Relaxed structures from a DFT study of Mn on Co's site in CoSi (P213)

They can include metastable forms and reference structures, such as a clean host or a free molecule. Learned potentials proposed many of the starting structures, and made any amorphous part.

A periodic cell (Co63MnSi64, net moment 2.5 μB), relaxed in r2SCAN:
128
Lattice="0 8.764 8.764 8.764 0 8.764 8.764 8.764 0" pbc="T T T"
Mn 0.612 0.612 0.612
Co 5.02 5.02 0.638
Co 3.745 2.826 1.549
Co 8.131 7.196 1.588
Co 1.549 3.745 2.826
Co 5.932 3.742 2.829
Co 5.934 8.121 2.832
Co 10.319 8.112 2.829
Si 5.063 5.884 2.874
Si 9.447 10.262 2.867
Co 2.826 1.549 3.745
Si 3.695 3.695 3.695
Co 2.829 5.932 3.742
Co 7.205 5.941 3.738
Si 8.074 8.087 3.707
Co 7.201 10.327 3.753
Co 5.02 0.638 5.02
Co 0.638 5.02 5.02
Co 5.022 5.022 5.022
Co 9.4 5.02 5.019
Co 5.019 9.4 5.02
Co 9.401 9.407 5.021
Si 5.884 2.874 5.063
Si 5.886 7.259 5.072
Si 10.268 7.26 5.073
Si 10.268 11.639 5.064
Co 3.742 2.829 5.932
Co 8.121 2.832 5.934
Si 2.874 5.063 5.884
Si 7.259 5.072 5.886
Co 3.738 7.205 5.941
Co 8.125 7.213 5.936
Co 12.509 7.214 5.935
Si 11.639 9.449 5.887
Si 7.259 9.451 5.891
Co 8.125 11.595 5.937
Co 5.941 3.738 7.205
Co 10.327 3.753 7.201
Co 1.588 8.131 7.196
Co 5.936 8.125 7.213
Co 10.316 8.127 7.213
Co 14.698 8.128 7.21
Co 5.935 12.509 7.214
Co 10.317 12.504 7.21
Si 5.072 5.886 7.259
Si 9.451 5.891 7.259
Si 5.073 10.268 7.26
Si 9.45 10.27 7.259
Si 13.824 10.266 7.257
Si 9.452 14.645 7.254
Co 7.196 1.588 8.131
Si 8.087 3.707 8.074
Co 2.832 5.934 8.121
Co 7.213 5.936 8.125
Co 11.595 5.937 8.125
Si 3.707 8.074 8.087
Si 8.08 8.08 8.08
Si 12.46 8.079 8.08
Co 2.829 10.319 8.112
Co 7.213 10.316 8.127
Co 11.595 10.316 8.126
Si 8.08 12.46 8.079
Si 12.46 12.459 8.076
Co 7.21 14.698 8.128
Si 10.262 2.867 9.447
Co 5.02 5.019 9.4
Co 9.407 5.021 9.401
Si 10.27 7.259 9.45
Co 5.021 9.401 9.407
Co 9.403 9.403 9.403
Co 13.783 9.397 9.407
Si 5.887 11.639 9.449
Si 10.27 11.639 9.448
Co 9.407 13.783 9.397
Si 5.891 7.259 9.451
Si 14.645 7.254 9.452
Si 14.637 11.641 9.454
Si 10.281 16.019 9.452
Co 8.112 2.829 10.319
Si 7.26 5.073 10.268
Si 11.639 5.064 10.268
Co 3.753 7.201 10.327
Co 8.127 7.213 10.316
Co 12.504 7.21 10.317
Si 2.867 9.447 10.262
Si 7.259 9.45 10.27
Si 11.639 9.448 10.27
Si 16.019 9.452 10.281
Co 8.126 11.595 10.316
Co 12.505 11.593 10.32
Si 7.257 13.824 10.266
Si 11.641 13.83 10.269
Si 9.449 5.887 11.639
Co 5.937 8.125 11.595
Co 10.316 8.126 11.595
Si 5.064 10.268 11.639
Si 9.448 10.27 11.639
Si 13.83 10.269 11.641
Co 10.32 12.505 11.593
Co 14.706 12.507 11.592
Si 9.454 14.637 11.641
Si 13.838 14.649 11.642
Co 7.214 5.935 12.509
Si 8.079 8.08 12.46
Si 12.459 8.076 12.46
Co 7.21 10.317 12.504
Co 11.593 10.32 12.505
Si 8.076 12.46 12.459
Si 12.461 12.461 12.461
Si 16.844 12.461 12.466
Co 11.592 14.706 12.507
Si 12.466 16.844 12.461
Si 10.266 7.257 13.824
Co 9.397 9.407 13.783
Si 10.269 11.641 13.83
Si 14.649 11.642 13.838
Co 13.783 13.783 13.783
Si 14.651 16.021 13.83
Si 7.254 9.452 14.645
Si 11.641 9.454 14.637
Si 11.642 13.838 14.649
Co 8.128 7.21 14.698
Co 12.507 11.592 14.706
Si 16.021 13.83 14.651
Si 9.452 10.281 16.019
Si 13.83 14.651 16.021
Si 12.461 12.466 16.844
Si 16.832 16.832 16.832

A periodic cell (Co63MnSi64, net moment 1.8 μB), relaxed in RPBE:
128
Lattice="0 8.9164 8.9164 8.9164 0 8.9164 8.9164 8.9164 0" pbc="T T T"
Mn 0.619 0.619 0.619
Co 5.104 5.103 0.645
Co 3.813 2.873 1.581
Co 8.277 7.322 1.617
Co 1.581 3.813 2.873
Co 6.041 3.812 2.874
Si 5.154 5.986 2.928
Co 6.036 8.271 2.88
Co 10.502 8.257 2.873
Si 9.612 10.435 2.919
Co 2.873 1.581 3.813
Si 3.757 3.757 3.757
Co 2.874 6.041 3.812
Co 7.328 6.045 3.81
Si 8.211 8.225 3.768
Co 7.323 10.508 3.824
Co 5.103 0.645 5.104
Co 0.645 5.104 5.103
Co 5.104 5.104 5.104
Co 9.561 5.106 5.102
Co 5.102 9.561 5.106
Co 9.56 9.567 5.105
Si 5.986 2.928 5.154
Si 5.986 7.387 5.16
Si 10.444 7.389 5.158
Si 10.445 11.843 5.154
Co 3.812 2.874 6.041
Co 8.271 2.88 6.036
Si 2.928 5.154 5.986
Si 7.387 5.16 5.986
Co 3.81 7.328 6.045
Co 8.27 7.335 6.042
Co 12.73 7.335 6.042
Si 7.385 9.617 5.992
Si 11.843 9.616 5.988
Co 8.27 11.793 6.044
Co 6.045 3.81 7.328
Co 10.508 3.824 7.323
Co 1.617 8.277 7.322
Co 6.042 8.27 7.335
Co 10.5 8.272 7.333
Co 14.957 8.272 7.332
Co 6.042 12.73 7.335
Co 10.501 12.727 7.33
Si 5.16 5.986 7.387
Si 9.617 5.992 7.385
Si 5.158 10.444 7.389
Si 9.616 10.448 7.387
Si 14.07 10.444 7.387
Si 9.621 14.903 7.384
Si 8.225 3.768 8.211
Si 3.768 8.211 8.225
Si 8.218 8.218 8.218
Si 12.675 8.218 8.218
Si 8.218 12.675 8.218
Si 12.676 12.675 8.216
Co 7.322 1.617 8.277
Co 2.88 6.036 8.271
Co 7.335 6.042 8.27
Co 11.793 6.044 8.27
Co 2.873 10.502 8.257
Co 7.333 10.5 8.272
Co 11.792 10.5 8.271
Co 7.332 14.957 8.272
Si 10.435 2.919 9.612
Co 5.106 5.102 9.561
Co 9.567 5.105 9.56
Si 5.992 7.385 9.617
Si 10.448 7.387 9.616
Si 14.903 7.384 9.621
Co 5.105 9.56 9.567
Co 9.562 9.562 9.562
Co 14.017 9.556 9.566
Si 5.988 11.843 9.616
Si 10.447 11.843 9.614
Si 14.893 11.843 9.62
Co 9.566 14.017 9.556
Si 10.455 16.3 9.616
Si 7.389 5.158 10.444
Si 11.843 5.154 10.445
Si 2.919 9.612 10.435
Si 7.387 9.616 10.448
Si 11.843 9.614 10.447
Si 7.387 14.07 10.444
Si 11.846 14.073 10.446
Co 8.257 2.873 10.502
Co 3.824 7.323 10.508
Co 8.272 7.333 10.5
Co 12.727 7.33 10.501
Si 16.3 9.616 10.455
Co 8.271 11.792 10.5
Co 12.728 11.79 10.503
Si 9.616 5.988 11.843
Co 6.044 8.27 11.793
Co 10.5 8.271 11.792
Si 5.154 10.445 11.843
Si 9.614 10.447 11.843
Si 14.073 10.446 11.846
Co 10.503 12.728 11.79
Co 14.963 12.729 11.791
Si 9.62 14.893 11.843
Si 14.08 14.902 11.846
Co 7.335 6.042 12.73
Si 8.218 8.218 12.675
Si 12.675 8.216 12.676
Co 7.33 10.501 12.727
Co 11.79 10.503 12.728
Si 8.216 12.676 12.675
Si 12.677 12.677 12.677
Si 17.134 12.675 12.678
Co 11.791 14.963 12.729
Si 12.678 17.134 12.675
Co 9.556 9.566 14.017
Co 14.021 14.021 14.021
Si 10.444 7.387 14.07
Si 10.446 11.846 14.073
Si 14.902 11.846 14.08
Si 14.905 16.302 14.073
Si 7.384 9.621 14.903
Si 11.843 9.62 14.893
Si 11.846 14.08 14.902
Si 16.302 14.073 14.905
Co 8.272 7.332 14.957
Co 12.729 11.791 14.963
Si 9.616 10.455 16.3
Si 14.073 14.905 16.302
Si 12.675 12.678 17.134
Si 17.124 17.124 17.124
